Relaxed structures: amorphous Sn50In36Zn14 oxide

A learned potential made each cell by melting and quenching, and DFT then relaxed it at 0 K.

A cell of the glass, with its volume free (In14O64Sn19Zn5), relaxed in r2SCAN+rVV10:
102
Lattice="10.8787 0 0 0 10.8787 0 0 0 10.8787" pbc="T T T"
Sn 10.686 1.857 0.02
Sn 2.546 6.586 0.148
In 6.373 2.357 0.234
Zn 8.609 4.247 0.307
In 3.02 0.16 0.371
O 1.9 2.023 0.681
Sn 5.613 5.558 0.744
O 9.763 0.225 0.89
O 6.964 8.827 1.13
In 0.22 9.387 1.17
O 6.959 0.624 1.265
O 4.831 3.663 1.333
O 2.377 4.785 1.3
In 8.586 7.228 1.335
O 4.489 9.825 1.328
O 4.263 7.056 1.424
O 1.569 7.687 1.57
O 7.663 3.288 1.915
In 0.426 4.414 2.003
O 10.603 2.326 2.082
O 7.03 6.071 2.075
O 1.726 10.612 2.069
In 8.695 1.406 2.434
O 10.07 5.95 2.362
Sn 6.246 10.062 2.608
O 9.803 8.569 2.707
Sn 1.558 1.517 2.892
O 3.579 1.705 3.164
In 3.657 3.888 3.171
In 3.16 7.715 3.183
O 1.557 3.474 3.511
O 5.359 4.911 3.609
Sn 0.138 7.211 3.662
O 7.895 10.776 3.664
Sn 7.102 3.839 3.794
O 1.846 6.099 3.894
Zn 6.251 6.598 4
O 6.801 8.448 4.01
O 1.567 8.725 4.083
O 5.029 10.417 4.188
O 8.646 2.515 4.27
Zn 8.784 8.996 4.488
O 0.629 0.953 4.551
O 6.14 2.246 4.602
O 4.447 7.53 4.87
O 7.551 5.351 4.996
Sn 4.386 1.468 5.12
O 10.409 4.532 5.101
O 9.729 7.199 5.154
O 3.563 3.446 5.285
Zn 7.542 0.995 5.358
In 10.356 2.458 5.472
In 1.641 4.644 5.463
O 10.323 9.732 5.52
Sn 1.39 10.07 5.534
Sn 5.932 9.295 5.73
O 2.927 0.4 5.912
Sn 9.118 5.603 6.272
O 7.869 9.604 6.272
O 5.754 0.343 6.516
O 9.046 1.275 6.675
O 1.001 3.127 6.832
Sn 3.9 7.099 6.816
O 2.355 8.566 6.892
O 2.689 5.549 7.007
Zn 4.264 4.105 7.058
O 5.316 5.653 7.341
Sn 9.581 10.106 7.308
O 4.23 2.202 7.421
O 5.162 8.524 7.363
O 0.841 10.859 7.448
In 2.181 1.622 7.669
O 8.297 4.011 7.673
O 10.626 5.57 7.692
O 8.291 6.845 7.672
O 10.733 8.685 8.259
Sn 5.159 0.678 8.467
Sn 8.573 2.17 8.479
In 6.943 5.619 8.664
Sn 1.79 9.36 8.655
O 3.255 0.001 8.859
O 8.861 0.096 8.948
O 10.698 2.248 8.897
Sn 0.638 4.285 8.851
O 6.647 1.88 8.963
O 2.342 3.301 9.101
In 9.927 7.043 9.17
O 6.034 10.094 9.649
O 1.057 6.175 9.782
O 3.234 8.222 9.892
O 3.974 5.293 10.238
O 6.095 6.979 10.18
O 6.614 4.326 10.341
O 1.22 10.256 10.359
O 4.414 1.692 10.463
O 8.716 5.969 10.456
O 8.65 2.362 10.552
Sn 5.164 8.618 10.704
In 8.071 10.172 10.672
Sn 3.307 3.43 10.831
O 10.79 3.949 10.832
O 9.511 8.532 10.795

A cell of the glass, with its volume free (In14O64Sn19Zn5), relaxed in r2SCAN+rVV10:
102
Lattice="10.8501 0 0 0 10.8501 0 0 0 10.8501" pbc="T T T"
O 9.484 0.474 0.023
O 2.166 6.754 0.015
O 7.502 2.477 0.109
O 0.838 9.203 0.524
O 6.536 10.331 0.505
Sn 4.401 3.829 0.834
Sn 0.762 5.467 0.801
O 4.259 8.663 0.756
Sn 8.42 7.112 0.948
In 1.967 2.007 0.952
In 9.479 2.666 1.012
Sn 6.786 1.241 1.449
O 4.723 5.657 1.446
O 2.899 0.214 1.679
Sn 3.292 7.127 1.742
In 10.246 10.225 1.653
O 0.209 1.481 1.921
O 7.935 5.301 1.941
O 5.648 2.818 2.012
O 10.491 4.267 2.035
O 2.996 3.307 2.314
O 1.884 5.818 2.38
In 5.596 9.337 2.392
O 7.201 7.995 2.464
O 8.387 1.765 2.559
O 9.748 7.232 2.568
O 6.051 0.422 3.129
In 6.25 5.91 3.077
O 2.331 8.307 3.147
O 4.746 7.321 3.243
O 8.897 10.036 3.205
Sn 9.372 5.333 3.465
Sn 2.523 10.324 3.459
Zn 10.758 1.422 3.8
In 4.837 2.237 3.865
In 1.916 4.404 3.893
O 0.618 10.444 3.937
Sn 8.578 8.296 4.141
O 4.299 9.693 4.135
Zn 7.922 0.699 4.21
O 3.062 1.237 4.312
O 5.759 4.264 4.308
O 7.925 6.384 4.564
O 8.754 3.748 4.69
O 0.122 5.396 4.653
Sn 3.697 7.891 4.894
O 0.884 2.771 4.958
O 2.67 6.035 5.105
O 3.441 3.528 5.334
O 9.595 1.105 5.423
O 6.512 1.755 5.419
O 10.134 8.228 5.501
O 7.38 9.339 5.506
Sn 6.957 3.737 5.781
O 5.049 6.745 5.902
In 10.664 10.141 6.057
Sn 2.451 1.902 6.152
Sn 10.066 3.068 6.15
In 0.768 6.734 6.199
O 2.237 8.384 6.23
Sn 3.949 5.129 6.484
O 1.692 0.088 6.594
O 4.796 9.294 6.639
In 6.215 0.155 6.906
In 6.456 8.013 6.948
O 4.111 0.937 6.965
O 8.341 3.441 7.201
O 5.683 4.427 7.237
O 10.695 4.75 7.248
O 0.424 2.169 7.547
Sn 3.1 9.814 7.513
O 2.464 5.61 7.793
O 7.518 6.51 7.808
O 2.932 2.965 7.915
O 10.776 7.156 8.184
O 10.58 9.987 8.304
O 8.645 0.927 8.404
O 6.169 1.789 8.422
In 9.297 5.727 8.528
O 6.778 9.57 8.477
In 1.234 3.917 8.65
O 4.895 7.226 8.793
Sn 4.261 1.816 8.885
Sn 7.892 2.666 9.042
O 2.165 8.745 9.02
Zn 3.021 6.912 9.128
Sn 10.555 1.002 9.154
Sn 6.188 5.713 9.205
O 4.029 10.612 9.225
O 7.853 4.623 9.569
Sn 0.085 8.486 9.632
O 10.019 2.978 9.778
O 4.923 4.279 9.807
Zn 8.052 10.251 9.822
O 1.524 0.936 10
Zn 5.699 8.748 10.024
O 10.066 6.244 10.641
O 6.812 7.083 10.612
O 1.661 3.951 10.688
O 9.133 8.703 10.677
O 3.929 2.061 10.817
In 2.724 10.003 10.755

A cell of the glass, with its volume free (In14O64Sn19Zn5), relaxed in r2SCAN+rVV10:
102
Lattice="10.9635 0 0 0 10.9635 0 0 0 10.9635" pbc="T T T"
Sn 6.002 9.398 0.031
O 4.91 7.747 0.392
O 4.179 10.483 0.381
O 8.27 3.04 0.464
O 4.023 5.309 0.464
Sn 7.13 1.358 0.592
In 2.132 4.164 0.637
O 7.349 5.762 0.771
In 0.243 7.266 0.753
O 0.138 3.435 1.015
O 2.272 7.951 1.306
In 0.465 1.33 1.426
O 9.708 8.723 1.402
O 6.809 10.509 1.519
O 2.779 2.27 1.582
Sn 5.497 6.134 1.607
O 10.007 6.026 1.931
In 3.188 9.879 2.091
Sn 7.629 3.877 2.228
Sn 8.445 7.328 2.307
O 6.515 7.807 2.277
O 1.667 5.266 2.36
O 6.949 1.981 2.484
O 5.718 4.316 2.507
O 9.78 0.618 2.553
O 1.437 10.813 2.625
Sn 10.926 4.442 2.993
In 10.528 9.73 3.24
O 9.219 3.384 3.308
O 4.421 6.326 3.311
In 2.438 7.02 3.336
O 4.365 0.363 3.362
O 7.86 5.683 3.435
Zn 6.662 0.352 3.522
O 0.682 2.559 3.625
In 2.71 1.743 3.656
O 0.54 7.962 3.779
O 8.715 8.675 3.826
O 3.605 8.784 3.858
Zn 5.479 7.89 3.962
Sn 9.815 1.646 4.257
In 4.994 4.589 4.531
O 6.173 9.661 4.636
O 10.301 5.189 4.849
O 8.027 0.97 4.902
O 3.64 3.096 4.93
O 1.916 6.03 5.052
Sn 4.253 10.293 5.149
O 10.418 10.71 5.197
O 2.523 0.42 5.448
Sn 8.279 5.582 5.437
O 6.843 4.14 5.516
Sn 0.237 6.963 5.542
O 6.617 7.105 5.461
Sn 7.795 8.735 5.59
O 9.222 7.285 6.084
O 10.196 2.209 6.202
O 4.398 5.666 6.201
Zn 1.019 10.271 6.216
O 5.079 0.666 6.399
Zn 2.671 4.933 6.421
In 8.933 0.541 6.792
O 0.833 8.396 6.811
O 3.969 8.983 6.766
In 3.467 2.013 6.852
O 1.827 3.35 7.086
Sn 10.809 3.788 7.249
O 8.819 4.491 7.155
O 7.634 9.866 7.163
O 0.48 5.706 7.315
In 5.175 7.177 7.347
Sn 6.978 3.53 7.458
O 5.002 3.235 7.701
O 1.662 0.052 7.939
O 7.574 1.725 7.921
O 7.1 6.972 8.048
In 6.15 0.177 8.134
O 9.901 10.599 8.436
Sn 3.325 9.901 8.47
In 0.623 7.29 8.609
O 4.053 0.789 8.835
O 4.102 6.212 8.911
O 10.642 2.768 9.007
O 5.26 9.335 9.055
Sn 0.319 0.857 9.231
O 6.809 4.493 9.251
O 2.358 8.457 9.367
In 4.727 4.231 9.534
Sn 7.798 6.246 9.714
O 2.963 3.202 9.95
O 9.665 5.679 9.878
O 10.597 8.372 9.987
O 7.347 10.898 10.024
Sn 9.169 9.727 10.268
O 1.445 6.067 10.387
Zn 9.812 3.853 10.513
Sn 3.227 7.058 10.519
O 7.721 8.282 10.529
O 1.689 0.744 10.666
Sn 3.619 1.455 10.801
O 5.487 2.22 10.772
O 10.059 0.467 10.876

A cell of the glass, with its volume free (In14O64Sn19Zn5), relaxed in r2SCAN+rVV10:
102
Lattice="10.9335 0 0 0 10.9335 0 0 0 10.9335" pbc="T T T"
O 10.733 2.843 0.036
O 3.064 9.461 0.002
O 0.377 10.064 0.223
O 8.997 5.372 0.357
Sn 3.24 7.537 0.443
O 6.314 3.908 0.644
O 8.554 0.122 0.671
O 4.986 1.389 0.675
O 3.992 5.714 0.929
Sn 8.523 3.548 0.98
O 8.436 8.327 1.007
Sn 1.521 2.831 1.1
Zn 3.753 10.891 1.159
O 6.519 6.56 1.468
In 6.431 8.747 1.649
O 7.199 1.978 1.741
O 1.638 7.641 1.652
Sn 8.519 6.491 1.96
Sn 5.312 2.76 2.177
O 3.285 2.967 2.168
O 4.441 8.125 2.196
O 9.616 2.385 2.339
O 0.769 4.467 2.277
In 0.852 10.263 2.315
O 1.101 1.463 2.568
Sn 8.544 0.717 2.653
O 2.911 10.449 2.841
O 6.9 10.387 2.782
O 8.408 4.669 2.868
In 4.887 6.035 2.902
Sn 1.063 6.317 3.013
O 10.151 7.027 3.014
O 9.834 10.229 3.078
O 5.614 4.184 3.474
O 4.945 1.312 3.577
O 7.635 7.674 3.648
In 10.271 3.789 3.716
In 2.824 1.536 3.826
O 2.929 6.406 3.878
In 3.161 8.654 3.943
O 0.931 8.97 4.136
In 9.455 8.582 4.315
O 7.828 1.352 4.449
Sn 6.197 0.065 4.562
Zn 7.067 4.549 4.738
O 5.043 9.253 4.757
O 0.609 5.465 4.923
O 5.578 6.212 4.971
O 2.968 3.032 5.235
O 8.9 4.178 5.434
Sn 6.468 7.916 5.446
O 0.127 2.819 5.47
In 2.683 5.007 5.502
O 7.55 9.636 5.549
O 2.172 0.352 5.75
In 9.114 2.017 6.025
O 2.628 8.664 6.071
Sn 0.805 9.728 6.134
O 10.266 0.218 6.247
O 5.218 0.558 6.223
O 10.033 8.54 6.339
O 6.256 3.805 6.523
Zn 3.76 10.31 6.535
Sn 10.54 4.578 6.642
O 7.64 6.676 6.604
In 1.854 2.158 6.85
O 3.608 5.894 7.122
O 7.659 1.2 7.257
Sn 5.792 2.078 7.342
In 8.679 10.213 7.272
O 1.484 4.264 7.367
In 5.73 5.613 7.416
O 5.349 7.95 7.363
Zn 3.295 7.798 7.66
O 9.789 3.087 7.839
O 3.766 2.388 7.862
O 10.286 6.111 7.877
O 1.105 9.303 8.206
Sn 8.534 7.03 8.365
O 3.819 9.938 8.481
O 1.031 1.206 8.62
O 7.603 8.931 8.651
Zn 0.577 7.459 8.77
In 2.747 4.974 8.89
O 7.071 5.949 9.148
Sn 5.581 9.083 9.072
O 9.465 10.899 9.148
O 5.759 1.346 9.194
O 4.815 4.587 9.217
Sn 10.115 1.886 9.364
O 2.341 6.984 9.46
O 9.853 7.903 9.611
Sn 1.846 10.505 9.658
In 3.955 2.328 9.937
O 8.257 2.424 10.197
O 5.009 7.526 10.212
O 2.464 3.705 10.463
Sn 5.767 5.606 10.7
Sn 9.432 9.525 10.67
Sn 6.885 1.009 10.807
O 6.13 9.996 10.799
O 2.462 1.068 10.919
